Relaxed structures: P4/mbm V3B2(201) on Fm-3m Au(110)

1 cell of V3B2(201) on 4 of Au(110), with [010] along [1-10]; the film is strained by +2.1% and −0.7% in the plane and −0.1% along its normal. The learned potential PET-MAD placed the film on the substrate, for up to three pairs of terminations. DFT then relaxed up to 6 Å on each side of the interface, with the rest of the substrate held and the rest of the film rigid, and the same atoms of each slab alone.

The interface (32 Au, 24 B and 36 V atoms), relaxed in r2SCAN+rVV10:
92
Lattice="5.8147 0 0 0 8.2232 0 0 0 35.84" pbc="T T F"
Au 1.46 2.052 6.505
Au 4.367 2.052 6.505
Au 1.46 6.164 6.505
Au 4.367 6.164 6.505
Au 0.004 4.108 7.763
Au 2.912 4.108 7.763
Au 0.004 8.22 7.763
Au 2.912 8.22 7.763
Au 1.458 2.054 9.347
Au 4.365 2.054 9.347
Au 1.458 6.166 9.347
Au 4.365 6.166 9.347
Au 0.002 0.001 10.762
Au 2.909 0.001 10.762
Au 0.002 4.112 10.762
Au 2.909 4.112 10.762
Au 4.37 2.06 12.196
Au 1.441 6.172 12.196
Au 1.422 2.04 12.268
Au 4.389 6.153 12.267
Au 2.881 4.084 13.602
Au 2.924 8.194 13.602
Au 5.772 4.123 13.75
Au 0.032 0.013 13.752
Au 4.269 2.008 15.054
Au 1.528 6.118 15.053
Au 1.289 2.172 15.318
Au 4.507 6.284 15.315
Au 3.138 4.085 16.396
Au 2.656 8.196 16.395
Au 5.542 0.386 16.867
Au 0.251 4.5 16.867
B 2.076 3.702 18.301
B 3.716 7.813 18.302
V 3.263 1.858 18.425
V 2.529 5.969 18.425
V 1.493 0.045 18.7
V 4.3 4.157 18.7
V 0.447 2.384 19.012
V 5.345 6.496 19.012
B 4.985 0.49 19.123
B 0.807 4.602 19.124
B 2.086 1.569 20.29
B 3.706 5.68 20.29
V 2.466 3.8 20.478
V 3.325 7.911 20.478
V 4.349 2.018 20.706
V 1.442 6.13 20.706
V 0.409 0.214 21.018
V 5.383 4.325 21.018
B 0.791 2.43 21.194
B 5.001 6.542 21.194
B 3.705 3.517 22.346
B 2.087 7.628 22.346
V 2.47 1.624 22.513
V 3.322 5.736 22.512
V 1.44 3.955 22.8
V 4.352 8.067 22.8
V 5.374 2.165 23.08
V 0.418 6.277 23.08
B 0.8 0.272 23.252
B 4.992 4.384 23.252
B 3.709 1.361 24.406
B 2.084 5.474 24.404
V 3.314 3.576 24.573
V 2.477 7.687 24.572
V 1.444 1.79 24.854
V 4.347 5.902 24.855
V 5.382 0.013 25.134
V 0.409 4.124 25.133
B 4.985 2.23 25.312
B 0.807 6.341 25.311
B 2.086 3.309 26.451
B 3.705 7.42 26.452
V 3.31 1.418 26.645
V 2.483 5.529 26.646
V 1.447 7.839 26.949
V 4.345 3.727 26.951
V 0.415 1.942 27.153
V 5.376 6.054 27.154
B 4.981 0.076 27.349
B 0.811 4.187 27.349
V 2.405 3.332 28.615
V 3.388 7.444 28.615
B 2.094 1.131 28.668
B 3.7 5.243 28.668
V 4.404 1.582 28.997
V 1.389 5.695 28.998
V 5.464 3.891 29.146
V 0.326 8.003 29.145
B 0.756 2.003 29.351
B 5.041 6.114 29.351

The strained slab of P4/mbm V3B2(201) alone (24 B and 36 V atoms), relaxed in r2SCAN+rVV10:
60
Lattice="5.8147 0 0 0 8.2232 0 0 0 25.6" pbc="T T F"
B 2.097 3.697 7.264
B 3.693 7.809 7.264
V 3.232 1.834 7.468
V 2.558 5.946 7.468
V 1.489 0.038 7.601
V 4.301 4.149 7.601
B 5.004 0.492 7.941
B 0.787 4.603 7.941
V 0.464 2.376 8.011
V 5.327 6.488 8.011
B 2.075 1.531 9.272
B 3.715 5.643 9.272
V 2.466 3.772 9.461
V 3.324 7.883 9.461
V 4.346 1.989 9.671
V 1.445 6.101 9.671
V 0.402 0.189 9.968
V 5.389 4.3 9.968
B 0.795 2.411 10.172
B 4.995 6.522 10.172
B 3.712 3.492 11.314
B 2.079 7.604 11.314
V 2.469 1.599 11.485
V 3.322 5.71 11.485
V 1.443 3.931 11.77
V 4.347 8.043 11.77
V 5.371 2.141 12.047
V 0.42 6.253 12.047
B 0.796 0.248 12.218
B 4.994 4.36 12.218
B 3.708 1.337 13.376
B 2.083 5.45 13.375
V 3.314 3.552 13.543
V 2.477 7.663 13.542
V 1.444 1.766 13.824
V 4.346 5.878 13.825
V 0.408 4.101 14.103
V 5.381 8.212 14.104
B 4.984 2.206 14.282
B 0.806 6.317 14.281
B 2.086 3.285 15.422
B 3.705 7.396 15.422
V 3.309 1.394 15.615
V 2.483 5.506 15.616
V 4.345 3.704 15.921
V 1.446 7.815 15.919
V 0.415 1.918 16.123
V 5.376 6.03 16.124
B 4.98 0.052 16.319
B 0.811 4.163 16.32
B 2.093 1.108 17.638
V 2.405 3.308 17.584
B 3.7 5.219 17.638
V 3.388 7.42 17.585
V 4.404 1.559 17.968
V 1.389 5.671 17.968
V 5.464 3.867 18.116
V 0.326 7.979 18.116
B 0.755 1.98 18.321
B 5.04 6.09 18.321
